Relaxed point defects in InGa3N4 (Cm)

Each is one defect in a periodic cell, named by the atoms that it adds and removes. Nearby atoms may have rearranged, and its site needn't be the most stable one. Unless it was free, the lattice is the bulk crystal's, which may come from another functional.

One interstitial N atom (Ga27In9N37, charge -3), loosely relaxed in r2SCAN:
73
Lattice="0 -9.7983 0 9.4129 0 5.0261 -8.6813 -4.8991 5.0246" pbc="T T T"
In 0.086 -9.736 0.092
In 0.083 -6.595 0.093
N -1.603 -9.861 1.439
N -1.602 -6.466 1.444
N -1.526 -3.264 1.456
N 0.628 -8.169 1.584
Ga -1.369 -11.431 2.515
Ga -1.146 -8.163 2.487
Ga 4.645 -6.524 2.497
Ga -1.369 -4.893 2.516
Ga 4.643 -0.008 2.495
Ga 4.752 -3.265 2.55
Ga 1.353 -9.649 2.808
Ga -4.53 -8.167 2.834
Ga 1.351 -6.683 2.812
Ga -4.615 -11.442 2.92
Ga -4.614 -4.891 2.918
Ga 1.435 -3.265 2.878
N -5.54 -9.764 3.421
N -5.538 -6.569 3.419
N -5.634 -13.066 3.459
N 0.409 -11.415 3.454
N 6.411 -9.788 3.484
N 6.413 -6.547 3.485
N 0.41 -4.915 3.454
N 6.49 -3.266 3.531
N -2.86 -11.437 3.739
N 3.135 -9.785 3.679
N -2.78 -8.165 3.657
N 3.136 -6.545 3.68
N -2.861 -4.89 3.738
N 3.196 -3.263 3.701
N 0.38 -8.162 3.942
In -2.686 -13.063 5.036
In 3.352 -11.405 4.979
In -2.552 -9.766 4.98
In -8.647 -8.164 5.031
In 3.27 -8.165 5.002
In -2.55 -6.56 4.976
In 3.353 -4.921 4.977
Ga -5.715 -9.702 5.424
Ga -5.71 -6.631 5.422
Ga -6.002 -13.066 5.548
Ga 0.176 -11.416 5.468
Ga 6.18 -9.8 5.474
Ga 6.182 -6.533 5.476
Ga 0.178 -4.915 5.467
Ga 6.195 -3.266 5.501
Ga 0.168 -8.165 5.755
N -6.6 -11.217 5.906
N -6.595 -5.117 5.901
N -6.755 -8.164 5.997
N 5.208 -8.167 5.95
N 5.215 -4.887 6.01
N -0.783 -3.267 6
N 5.214 -1.647 6.013
N -0.784 -9.845 6.143
N -0.783 -6.484 6.141
N -4.208 -13.064 6.487
N 1.863 -11.418 6.479
N -4.055 -9.753 6.481
N -4.053 -6.577 6.478
N 1.864 -4.911 6.477
N 1.9 -8.165 6.627
Ga 2.01 -13.064 7.545
Ga 2.059 -9.821 7.619
Ga 2.061 -6.509 7.618
Ga -1.228 -13.067 7.941
Ga -1.217 -9.849 8.025
Ga -1.215 -6.482 8.024
N 0.507 -13.066 8.709
N 0.549 -9.833 8.807
N 0.552 -6.497 8.806

One interstitial N atom (Ga27In9N37, charge +2, atomic moments summing to 0.7 μB), loosely relaxed in r2SCAN:
73
Lattice="0 -9.7983 0 9.4129 0 5.0261 -8.6813 -4.8991 5.0246" pbc="T T T"
In 0.002 -6.51 0.015
In 0.009 -3.246 0.008
N 1.886 -6.489 1.008
N -1.598 -9.843 1.398
N -1.565 -6.487 1.433
N -1.524 -3.254 1.464
Ga -1.759 -8.172 2.255
Ga -1.386 -11.433 2.526
Ga 4.684 -9.778 2.518
Ga 4.706 -6.51 2.518
Ga -1.379 -4.869 2.533
Ga 4.681 -3.247 2.539
Ga 1.579 -10.118 2.806
Ga -4.589 -11.423 2.94
Ga -4.656 -8.151 2.921
Ga 1.605 -6.148 2.857
Ga -4.586 -4.867 2.947
Ga 1.432 -3.238 2.918
N 0.281 -8.502 3.024
N -5.612 -13.043 3.505
N 0.397 -11.457 3.486
N -5.598 -9.794 3.494
N 6.423 -9.766 3.475
N -5.592 -6.504 3.487
N 6.44 -6.515 3.48
N 0.399 -4.815 3.493
N 6.442 -3.247 3.497
N 3.177 -9.79 3.738
N -2.886 -8.149 3.734
N 3.173 -3.246 3.733
N -2.841 -11.41 3.752
N 3.217 -6.478 3.757
N -2.837 -4.88 3.756
N 0.592 -7.717 3.892
In -2.639 -13.042 5.043
In -2.626 -9.774 5.03
In 9.405 -9.779 5.028
In 3.349 -8.144 5.029
In -2.626 -6.519 5.029
In 3.382 -11.429 5.054
In 3.399 -4.838 5.076
Ga 6.135 -9.825 5.426
Ga -5.811 -6.55 5.45
Ga 6.157 -6.478 5.443
Ga -5.841 -13.042 5.495
Ga 0.192 -11.41 5.517
Ga -5.819 -9.76 5.461
Ga 0.191 -4.856 5.524
Ga 6.211 -3.248 5.494
Ga 0.18 -8.12 5.928
N -0.767 -13.032 6.048
N 5.242 -11.435 6.043
N -6.792 -8.149 6.028
N 5.253 -8.149 6.025
N -6.785 -4.917 5.983
N -0.762 -9.766 6.06
N -0.779 -6.485 6.089
N 5.26 -4.867 6.054
N -4.175 -13.042 6.503
N 1.863 -11.407 6.514
N -4.158 -9.775 6.492
N -4.16 -6.518 6.489
N 1.866 -4.873 6.518
N 1.933 -8.143 6.605
Ga 2.031 -13.036 7.586
Ga 2.056 -9.814 7.619
Ga 2.059 -6.47 7.618
Ga -1.216 -13.039 7.962
Ga -1.238 -9.792 7.995
Ga -1.252 -6.49 8.01
N 0.53 -13.04 8.781
N 0.526 -9.782 8.774
N 0.524 -6.514 8.767

One interstitial N atom (Ga27In9N37, charge -2, atomic moments summing to 0.8 μB), loosely relaxed in r2SCAN:
73
Lattice="0 -9.7983 0 9.4129 0 5.0261 -8.6813 -4.8991 5.0246" pbc="T T T"
In 0.066 -9.754 0.1
In 0.063 -6.575 0.099
N -1.607 -9.85 1.441
N -1.606 -6.479 1.444
N -1.525 -3.265 1.456
N 0.599 -8.168 1.761
Ga -1.366 -11.431 2.512
Ga 4.663 -9.802 2.5
Ga -1.257 -8.165 2.498
Ga 4.663 -6.528 2.503
Ga -1.367 -4.896 2.513
Ga 4.732 -3.265 2.54
Ga 1.387 -9.692 2.824
Ga -4.561 -8.166 2.843
Ga 1.384 -6.641 2.827
Ga -4.596 -11.434 2.902
Ga -4.597 -4.898 2.901
Ga 1.438 -3.266 2.876
N 0.418 -11.415 3.447
N -5.553 -9.774 3.421
N -5.553 -6.558 3.42
N 0.418 -4.916 3.448
N -5.602 -3.267 3.438
N 6.424 -9.785 3.48
N 6.425 -6.55 3.482
N 6.482 -3.268 3.515
N -2.85 -11.436 3.737
N 3.149 -9.784 3.682
N -2.825 -8.165 3.681
N 3.148 -6.544 3.682
N -2.852 -4.891 3.737
N 3.191 -3.264 3.702
N 0.34 -8.163 3.905
In -2.64 -13.062 5.031
In 3.358 -11.412 4.983
In -2.576 -9.774 4.992
In -8.655 -8.164 5.025
In 3.282 -8.164 5.005
In -2.572 -6.553 4.991
In 3.358 -4.915 4.982
Ga -5.74 -9.73 5.418
Ga -5.738 -6.603 5.417
Ga -5.871 -13.065 5.478
Ga 0.186 -11.416 5.468
Ga 6.175 -9.799 5.465
Ga 6.175 -6.535 5.467
Ga 0.188 -4.915 5.469
Ga 6.2 -3.267 5.491
Ga 0.147 -8.165 5.746
N -6.619 -11.29 5.892
N -6.614 -5.043 5.889
N -6.759 -8.166 5.991
N 5.208 -8.167 5.96
N 5.224 -4.89 6
N -0.756 -3.266 6.017
N 5.225 -1.645 6.001
N -0.787 -9.843 6.126
N -0.785 -6.487 6.127
N -4.164 -13.063 6.481
N 1.866 -11.422 6.484
N -4.087 -9.767 6.481
N -4.085 -6.564 6.478
N 1.867 -4.904 6.483
N 1.88 -8.163 6.604
Ga 2.024 -13.063 7.555
Ga 2.053 -9.82 7.609
Ga 2.053 -6.506 7.609
Ga -1.206 -13.067 7.956
Ga -1.219 -9.844 8.017
Ga -1.218 -6.49 8.018
N 0.537 -13.065 8.754
N 0.547 -9.833 8.803
N 0.548 -6.496 8.804

One interstitial Ga atom (Ga28In9N36, charge +3), loosely relaxed in r2SCAN:
73
Lattice="0 -9.7983 0 9.4129 0 5.0261 -8.6813 -4.8991 5.0246" pbc="T T T"
N 1.9 -9.722 1.046
N 1.897 -6.607 1.042
N 1.862 -3.266 1.006
N -1.579 -3.265 1.435
N -1.516 -9.806 1.472
N -1.516 -6.521 1.471
Ga -1.397 -8.163 2.509
Ga 2.747 -8.172 2.473
Ga -1.437 -4.866 2.507
Ga 4.686 -3.264 2.528
Ga -1.439 -1.663 2.507
Ga -4.614 -11.392 2.848
Ga -4.614 -4.941 2.848
Ga 1.406 -3.269 2.906
Ga 1.204 -9.965 2.966
Ga -4.609 -8.166 2.953
Ga 1.208 -6.372 2.961
N -5.623 -3.267 3.288
N -5.635 -9.808 3.484
N 6.478 -9.801 3.486
N 0.432 -8.169 3.461
N -5.634 -6.524 3.484
N 6.478 -6.533 3.484
N 0.318 -4.821 3.502
N 6.443 -3.268 3.463
N 0.316 -1.719 3.501
N -2.909 -11.43 3.727
N 3.133 -9.698 3.663
N -2.856 -8.162 3.733
N 3.134 -6.634 3.659
N -2.907 -4.895 3.726
N 3.16 -3.266 3.711
In 3.356 -11.417 4.991
In -2.644 -9.793 5.01
In -2.644 -6.531 5.01
In 3.356 -4.913 4.99
In -2.658 -3.262 4.998
In 9.394 -3.264 5.03
Ga -5.872 -13.059 5.131
In 3.415 -8.165 5.195
Ga 6.174 -3.269 5.44
Ga 0.128 -11.438 5.516
Ga -5.848 -9.793 5.483
Ga 6.223 -9.802 5.476
Ga 0.165 -8.166 5.512
Ga -5.848 -6.537 5.484
Ga 6.224 -6.534 5.474
Ga 0.128 -4.895 5.516
N -0.821 -13.066 6.046
N -0.784 -9.796 6.024
N -0.784 -6.538 6.026
N 5.235 -4.927 5.968
N 5.235 -1.61 5.969
N 5.299 -8.167 6.055
N 1.835 -11.406 6.447
N 1.835 -4.92 6.446
N -4.244 -13.063 6.499
N -4.175 -9.78 6.481
N 1.828 -8.162 6.523
N -4.175 -6.547 6.481
Ga 1.983 -3.264 7.459
Ga -3.889 -11.332 7.553
Ga 2.01 -9.805 7.57
Ga 2.011 -6.521 7.57
Ga -3.886 -4.997 7.554
Ga -1.208 -9.781 7.945
Ga -1.207 -6.553 7.949
Ga -1.211 -13.066 7.956
N 0.555 -13.063 8.737
N 0.53 -9.802 8.769
N 0.532 -6.523 8.771
In 0.722 -14.687 10.045
In 0.72 -11.434 10.041

One interstitial Ga atom (Ga28In9N36, charge +1), loosely relaxed in r2SCAN:
73
Lattice="0 -9.7983 0 9.4129 0 5.0261 -8.6813 -4.8991 5.0246" pbc="T T T"
In -0.012 -9.777 0.045
In -0.034 -6.534 0.049
N 1.851 -6.533 1.039
N -1.706 -9.899 1.266
N -1.625 -6.533 1.435
N -1.526 -3.299 1.463
Ga -2.073 -8.229 2.219
Ga 4.699 -6.523 2.523
Ga -1.378 -4.93 2.532
Ga 4.653 -3.235 2.537
Ga -1.46 -1.645 2.451
Ga -4.627 -11.435 2.924
Ga 1.786 -9.853 2.898
Ga -4.874 -8.143 2.909
Ga -4.602 -4.883 2.934
Ga 1.401 -3.273 2.895
Ga 1.518 -6.495 2.967
N -5.627 -13.057 3.483
N 0.413 -11.324 3.472
N -5.673 -9.851 3.522
N -5.675 -6.447 3.498
N 0.401 -4.906 3.475
N 6.43 -3.247 3.479
N -2.877 -11.432 3.734
Ga -0.494 -9.251 3.687
N -2.852 -4.903 3.744
N 3.133 -3.246 3.712
N 3.429 -9.86 3.79
N 1.061 -8.19 3.849
N -3.189 -8.136 3.758
N 3.276 -6.468 3.761
In -2.782 -9.773 5.014
In 3.319 -8.149 4.996
In -2.627 -6.566 4.992
In 3.375 -4.85 5.043
In -2.653 -3.264 5.016
In 3.361 -1.689 5.076
Ga 6.053 -9.869 5.316
Ga 6.126 -6.476 5.405
Ga -5.855 -13.035 5.469
Ga 0.174 -11.443 5.522
Ga -5.887 -9.798 5.514
Ga -5.833 -6.529 5.465
Ga 0.169 -4.875 5.478
Ga 6.204 -3.274 5.485
Ga 0.342 -8.059 5.757
N -6.776 -14.685 6.021
N -0.78 -13.048 6.021
N -0.757 -9.738 5.984
N 5.272 -8.169 6.04
N -6.82 -8.144 6.017
N -0.763 -6.515 6.04
N 5.236 -4.874 6.038
N 5.22 -1.679 6.037
N -4.185 -13.041 6.475
N 1.828 -11.42 6.512
N -4.21 -9.782 6.523
N -4.161 -6.531 6.463
N 1.833 -4.866 6.487
N 2.001 -8.141 6.682
Ga -3.917 -4.896 7.478
Ga 2.018 -13.057 7.582
Ga 2.009 -9.842 7.631
Ga 2.016 -6.432 7.624
Ga -1.191 -13.05 7.945
Ga -1.248 -9.777 7.949
Ga -1.227 -6.509 7.958
N -2.212 -4.875 8.417
N -2.222 -11.423 8.466
N 0.538 -13.053 8.785
N 0.484 -9.809 8.777
N 0.506 -6.5 8.778
In 0.723 -8.151 10.032

One interstitial Ga atom (Ga28In9N36, charge +2, atomic moments summing to 0.8 μB), loosely relaxed in r2SCAN:
73
Lattice="0 -9.7983 0 9.4129 0 5.0261 -8.6813 -4.8991 5.0246" pbc="T T T"
In 0.022 -9.776 0.04
In -0.011 -6.524 0.012
N 1.852 -6.536 1.029
N 1.856 -3.241 0.997
N -1.602 -9.839 1.391
N -1.608 -6.465 1.389
N -1.536 -3.301 1.443
Ga -2.141 -8.113 2.11
Ga 4.664 -6.536 2.534
Ga -1.366 -4.911 2.538
Ga 4.657 -3.228 2.549
Ga -1.482 -1.707 2.462
Ga -4.639 -11.449 2.927
Ga 1.744 -9.801 2.898
Ga 1.462 -6.509 2.944
Ga -4.603 -4.886 2.927
Ga 1.407 -3.263 2.898
Ga -4.796 -8.155 2.973
N -5.629 -13.067 3.485
N 0.406 -11.32 3.486
N -5.652 -9.835 3.525
N -5.642 -6.479 3.504
N 0.403 -4.893 3.479
N 6.437 -3.247 3.472
N -2.893 -11.456 3.745
Ga -0.627 -9.438 3.683
N 0.789 -8.2 3.699
N -2.851 -4.913 3.733
N 3.137 -3.231 3.721
N 3.381 -9.812 3.807
N -3.027 -8.163 3.775
N 3.214 -6.516 3.768
In -2.614 -6.544 5.023
In 3.338 -4.858 5.022
In -2.651 -3.289 5.032
In -2.819 -9.829 5.07
In 3.412 -8.139 5.056
In 3.374 -1.666 5.072
Ga 6.123 -9.879 5.356
Ga 6.14 -6.402 5.362
Ga -5.845 -13.04 5.472
Ga 0.194 -11.461 5.542
Ga -5.907 -9.795 5.523
Ga -5.832 -6.527 5.483
Ga 0.177 -4.877 5.49
Ga 6.191 -3.275 5.466
Ga 0.326 -8.059 5.675
N -0.757 -9.747 5.947
N -0.778 -13.054 6.029
N -0.751 -6.513 6.045
N -6.763 -4.887 6.024
N 5.205 -4.858 6.022
N 5.247 -1.658 6.042
N 5.367 -8.15 6.084
N -4.18 -13.05 6.487
N 1.852 -11.424 6.521
N -4.241 -9.781 6.55
N -4.156 -6.525 6.48
N 1.84 -4.878 6.5
N 1.982 -8.141 6.618
Ga -3.928 -4.893 7.516
Ga 2.02 -13.066 7.582
Ga 2.021 -9.821 7.608
Ga 2.031 -6.459 7.616
Ga -1.199 -13.05 7.95
Ga -1.241 -9.769 7.93
Ga -1.209 -6.514 7.957
N -2.237 -11.412 8.446
N -2.202 -14.682 8.457
N 0.494 -9.797 8.749
N 0.531 -13.058 8.784
N 0.522 -6.499 8.784
In 0.727 -8.156 10.027

One interstitial In atom (Ga27In10N36, charge +3), loosely relaxed in r2SCAN:
73
Lattice="0 -9.7983 0 9.4129 0 5.0261 -8.6813 -4.8991 5.0246" pbc="T T T"
N 1.844 -6.525 1.022
N 1.884 -3.175 1.038
N -1.613 -6.475 1.423
N -1.496 -9.75 1.515
N -1.546 -3.246 1.46
Ga -1.462 -11.435 2.529
Ga -1.514 -8.05 2.515
Ga 4.66 -6.509 2.531
Ga -1.448 -4.883 2.512
Ga 2.807 -1.562 2.451
Ga -4.651 -8.19 2.848
Ga 1.376 -6.456 2.926
Ga -4.634 -4.833 2.851
Ga -4.646 -11.409 2.967
In 1.055 -9.599 2.985
Ga 1.203 -3.368 2.968
N -5.657 -13.05 3.484
N -5.672 -9.769 3.487
N 6.486 -9.771 3.529
N 6.415 -6.506 3.468
N 0.303 -4.914 3.507
N 6.457 -3.245 3.497
N 0.297 -1.724 3.537
N 0.18 -7.875 3.578
N 3.21 -9.891 3.694
N -2.963 -8.134 3.741
N 3.135 -6.5 3.719
N -2.925 -4.862 3.725
N 3.12 -3.116 3.654
N -2.907 -11.401 3.755
In -2.667 -13.032 5.02
In -2.666 -9.767 5.015
In 3.345 -8.149 4.995
In -2.663 -6.495 4.988
In 9.38 -6.504 5.042
In 3.326 -4.847 4.99
In 9.384 -3.236 5.023
Ga -5.891 -6.551 5.097
In 3.407 -11.412 5.218
Ga 6.141 -6.492 5.438
Ga -5.854 -13.052 5.48
Ga 0.119 -11.43 5.545
Ga -5.869 -9.79 5.489
Ga 6.214 -9.771 5.506
Ga 0.099 -4.867 5.522
Ga 6.196 -3.245 5.481
Ga 0.081 -8.094 5.563
N -0.807 -9.769 6.034
N 5.223 -8.164 5.978
N -6.751 -4.994 5.978
N 5.198 -4.842 5.97
N -0.828 -13.045 6.064
N 5.292 -11.404 6.079
N -0.861 -6.476 6.081
N 1.811 -8.16 6.443
N 1.81 -4.842 6.448
N -4.192 -13.031 6.495
N 1.801 -11.407 6.524
N -4.197 -9.794 6.485
N -4.22 -6.518 6.495
Ga 1.963 -6.501 7.455
Ga -3.855 -14.571 7.569
Ga 1.989 -13.044 7.578
Ga 1.978 -9.763 7.569
Ga -3.897 -8.244 7.553
Ga -1.226 -13.02 7.973
Ga -1.231 -9.793 7.959
Ga -1.236 -6.504 7.978
N 3.775 -6.514 8.286
N 0.539 -6.519 8.735
N 0.515 -13.039 8.784
N 0.508 -9.77 8.776
In 0.702 -14.69 10.024

One interstitial In atom (Ga27In10N36, charge +1), loosely relaxed in r2SCAN:
73
Lattice="0 -9.7983 0 9.4129 0 5.0261 -8.6813 -4.8991 5.0246" pbc="T T T"
In -0.011 -6.48 0.027
N 1.865 -6.507 1.006
N 1.844 -3.238 0.996
N -1.592 -6.478 1.431
N -1.571 -3.298 1.427
N -1.516 -9.771 1.502
Ga -1.602 -11.488 2.499
Ga -1.524 -8.068 2.511
Ga 4.632 -6.505 2.514
Ga -1.401 -4.887 2.531
Ga 4.7 -3.301 2.529
In 0.874 -9.798 2.738
Ga -4.668 -8.153 2.886
Ga 1.375 -6.503 2.909
Ga -4.65 -4.855 2.871
Ga 1.255 -3.266 2.915
Ga 2.929 -1.238 2.851
Ga -4.657 -11.388 2.988
N -5.647 -13.024 3.427
N -5.644 -6.514 3.39
N -5.694 -9.763 3.458
N 0.219 -7.978 3.515
N 6.393 -6.5 3.461
N 0.367 -4.905 3.482
N 6.42 -3.247 3.467
N 0.041 -1.858 3.554
N 3.128 -6.527 3.714
N -2.913 -4.861 3.715
N 3.126 -3.125 3.722
N -2.967 -11.379 3.807
N -2.961 -8.13 3.756
N 3.886 -9.901 4.05
In -2.662 -13.03 5.009
In -2.666 -9.748 5.041
In 3.358 -8.164 5.004
In -2.721 -6.486 5.009
In 3.303 -4.877 4.982
In 9.384 -3.249 5.022
Ga -5.978 -6.486 5.309
Ga -5.889 -13.037 5.427
In 3.493 -11.51 5.36
Ga 6.133 -9.767 5.446
Ga 0.087 -11.446 5.485
Ga -5.897 -9.767 5.468
Ga 0.106 -8.121 5.488
Ga 6.15 -6.495 5.454
Ga 0.109 -4.881 5.487
Ga 6.193 -3.298 5.459
N -6.899 -4.828 5.71
N -0.803 -9.773 6.032
N 5.251 -8.123 6.035
N -0.859 -6.505 6.02
N 5.179 -4.874 5.978
N -0.834 -13.071 6.055
N 5.399 -11.451 6.148
N 1.812 -8.146 6.437
N -4.204 -13.038 6.482
N 1.771 -11.404 6.488
N -4.224 -9.77 6.485
N -4.261 -6.46 6.544
N 1.801 -4.863 6.469
Ga 1.95 -9.759 7.543
Ga 2.002 -6.514 7.5
Ga -3.678 -14.533 7.567
Ga 1.988 -13.042 7.566
Ga -1.194 -12.967 7.942
Ga -1.252 -9.786 7.942
Ga -1.21 -6.552 7.923
N -2.014 -14.659 8.531
N 0.517 -12.952 8.746
N 0.527 -6.57 8.704
N 0.481 -9.774 8.755
In 0.572 -4.868 9.889

One interstitial In atom (Ga27In10N36, charge +2, atomic moments summing to 0.8 μB), loosely relaxed in r2SCAN:
73
Lattice="0 -9.7983 0 9.4129 0 5.0261 -8.6813 -4.8991 5.0246" pbc="T T T"
In -0.02 -6.499 0.016
N 1.851 -6.52 1.015
N -1.593 -6.477 1.434
N -1.513 -9.757 1.505
N -1.561 -3.248 1.462
Ga -1.483 -11.435 2.532
Ga -1.491 -8.063 2.514
Ga 4.652 -6.502 2.527
Ga -1.439 -4.878 2.517
Ga 2.911 -1.555 2.51
Ga -4.646 -8.184 2.859
Ga 1.378 -6.46 2.919
Ga -4.636 -4.838 2.863
Ga 1.209 -3.322 2.948
Ga -4.647 -11.403 2.953
In 1.092 -9.667 2.953
N -5.644 -6.52 3.302
N -5.652 -13.038 3.46
N -5.667 -9.775 3.468
N 6.498 -9.766 3.53
N 6.407 -6.507 3.474
N 0.325 -4.901 3.498
N 6.459 -3.252 3.504
N 0.206 -11.546 3.581
N 0.214 -7.914 3.56
N 3.274 -9.855 3.732
N -2.947 -8.13 3.734
N 3.135 -6.497 3.718
N -2.92 -4.862 3.726
N 3.139 -3.141 3.678
N -2.928 -11.399 3.756
In -2.668 -13.029 5.014
In -2.671 -9.764 5.009
In 3.351 -8.131 5.008
In -2.677 -6.494 4.991
In 3.329 -4.852 4.996
In 9.36 -3.245 5.014
Ga -5.975 -6.548 5.135
In 3.401 -11.414 5.228
Ga 6.155 -6.494 5.45
Ga -5.865 -13.034 5.457
Ga -5.886 -9.791 5.473
Ga 6.209 -9.767 5.506
Ga 0.09 -8.101 5.544
Ga 0.107 -4.867 5.519
Ga 6.188 -3.253 5.488
Ga 0.088 -11.435 5.551
N -6.77 -4.926 5.91
N -0.821 -9.762 6.037
N 5.23 -8.155 5.991
N -6.833 -8.136 6.007
N 5.203 -4.858 5.985
N -0.839 -13.06 6.074
N 5.297 -11.407 6.071
N -0.855 -6.483 6.063
N 1.811 -8.154 6.449
N -4.193 -13.022 6.486
N 1.783 -11.406 6.518
N -4.201 -9.79 6.477
N -4.178 -6.514 6.512
N 1.811 -4.85 6.457
Ga 1.959 -6.505 7.47
Ga -3.831 -14.536 7.58
Ga 1.987 -13.043 7.576
Ga 1.975 -9.762 7.567
Ga -3.886 -8.261 7.564
Ga -1.224 -13.016 7.975
Ga -1.234 -9.796 7.954
Ga -1.235 -6.507 7.966
N 0.525 -6.516 8.737
N 0.51 -13.022 8.776
N 0.497 -9.78 8.764
In 0.685 -14.675 10.018

N in place of one Ga atom (Ga26In9N37, charge +2), loosely relaxed in r2SCAN:
72
Lattice="0 -9.7983 0 9.4129 0 5.0261 -8.6813 -4.8991 5.0246" pbc="T T T"
In 0.016 -3.28 0.01
N 1.716 -0.006 0.922
N -1.51 -6.537 1.473
N -1.515 -3.264 1.477
N -1.52 -9.803 1.584
N 4.179 -0.013 2.248
Ga -1.347 -4.901 2.54
Ga -1.37 -11.46 2.584
Ga -1.368 -8.139 2.58
Ga 4.695 -6.471 2.634
Ga 4.691 -3.272 2.622
Ga 1.273 -9.806 2.799
Ga -4.606 -11.434 2.928
Ga -4.606 -8.172 2.924
Ga 1.433 -6.531 2.921
Ga -4.579 -4.904 2.902
Ga 1.434 -3.278 2.924
N 3.369 -9.81 3.352
N 0.443 -11.444 3.492
N -5.606 -9.803 3.484
N 0.443 -8.164 3.487
N -5.597 -6.528 3.463
N 6.46 -6.542 3.471
N 0.429 -4.905 3.475
N -5.596 -3.282 3.469
N 6.458 -3.255 3.471
N 6.733 -9.802 3.656
N 3.182 -6.535 3.737
N -2.847 -4.904 3.735
N 3.183 -3.263 3.739
N -2.881 -11.483 3.814
N -2.88 -8.117 3.807
In 9.201 -9.8 4.922
In 3.457 -8.206 4.933
In 3.448 -1.599 4.949
In -8.661 -11.418 5.033
In -2.615 -9.797 5.029
In 3.39 -4.898 5.046
In -2.678 -6.471 5.091
In -2.679 -3.335 5.091
Ga -6.025 -13.119 5.389
Ga -6.026 -6.492 5.383
Ga 0.188 -11.438 5.49
Ga -5.828 -9.799 5.469
Ga 6.247 -9.805 5.513
Ga 0.192 -8.171 5.485
Ga 6.22 -6.544 5.492
Ga 0.169 -4.905 5.483
Ga 6.219 -3.263 5.491
N -0.788 -13.067 6.033
N -6.753 -11.445 6.036
N 5.26 -11.427 6.036
N -0.748 -9.803 6.026
N -6.76 -8.161 6.037
N 5.266 -8.18 6.034
N -0.782 -6.542 6.034
N 5.275 -4.904 6.018
N 1.917 -11.407 6.418
N 1.923 -8.194 6.406
N -4.156 -9.781 6.502
N 1.855 -4.898 6.477
N -4.304 -13.51 6.625
N -4.312 -6.126 6.625
Ga 2.054 -13.05 7.517
Ga 2.049 -9.797 7.536
Ga 2.058 -6.55 7.509
Ga -1.199 -9.799 7.934
Ga -1.196 -13.089 7.966
Ga -1.186 -6.514 7.967
N 0.592 -13.002 8.727
N 0.552 -9.799 8.745
N 0.601 -6.597 8.726

N in place of one Ga atom (Ga26In9N37, charge -2), loosely relaxed in r2SCAN:
72
Lattice="0 -9.7983 0 9.4129 0 5.0261 -8.6813 -4.8991 5.0246" pbc="T T T"
In 0.013 -6.537 0.02
In 0.013 -3.26 0.021
In 0.08 -9.797 0.158
N -1.544 -6.517 1.447
N -1.544 -3.277 1.447
N -1.52 -9.796 1.516
N 2.391 -9.801 2.345
Ga -1.307 -4.897 2.535
Ga -1.352 -11.457 2.579
Ga 4.605 -9.801 2.564
Ga -1.351 -8.135 2.579
Ga 4.698 -6.548 2.551
Ga 4.699 -3.252 2.551
Ga -4.612 -11.419 2.878
Ga -4.609 -8.18 2.877
Ga -4.57 -4.902 2.909
Ga 1.411 -6.558 2.964
Ga 1.412 -3.243 2.964
N 1.47 -9.796 3.141
N -5.589 -6.545 3.432
N -5.588 -3.258 3.435
N -5.634 -9.799 3.481
N 6.456 -9.801 3.536
N 6.465 -6.539 3.499
N 0.473 -4.9 3.479
N 6.466 -3.265 3.5
N 0.153 -7.772 3.642
N 0.157 -2.02 3.639
N -2.904 -11.427 3.745
N -2.9 -8.168 3.744
N -2.82 -4.897 3.737
N 3.199 -6.621 3.766
N 3.2 -3.177 3.767
In 3.353 -11.182 4.89
In 3.349 -8.413 4.892
In -2.643 -9.796 5.03
In -2.554 -6.54 5.023
In 3.377 -4.899 4.994
In -2.555 -3.254 5.024
Ga -5.741 -12.99 5.407
Ga -5.74 -6.617 5.405
Ga 0.175 -11.458 5.489
Ga -5.848 -9.801 5.497
Ga 6.214 -9.798 5.517
Ga 0.174 -8.14 5.488
Ga 6.189 -6.542 5.491
Ga 0.186 -4.901 5.491
Ga 6.188 -3.257 5.491
N -6.562 -4.906 5.878
N -6.777 -11.448 6.038
N -6.778 -8.156 6.038
N 5.24 -8.166 6.009
N 5.244 -4.9 6.017
N 5.239 -1.633 6.01
N -0.759 -13.1 6.14
N -0.776 -9.8 6.05
N -0.761 -6.499 6.141
N -4.11 -13.051 6.482
N 1.885 -11.432 6.471
N -4.171 -9.8 6.525
N 1.88 -8.163 6.472
N -4.11 -6.549 6.478
N 1.88 -4.898 6.486
Ga 2.038 -13.059 7.542
Ga 2.015 -9.797 7.539
Ga 2.039 -6.536 7.542
Ga -1.196 -13.102 8.017
Ga -1.212 -9.801 7.959
Ga -1.193 -6.501 8.018
N 0.582 -13.105 8.814
N 0.543 -9.798 8.774
N 0.587 -6.49 8.817
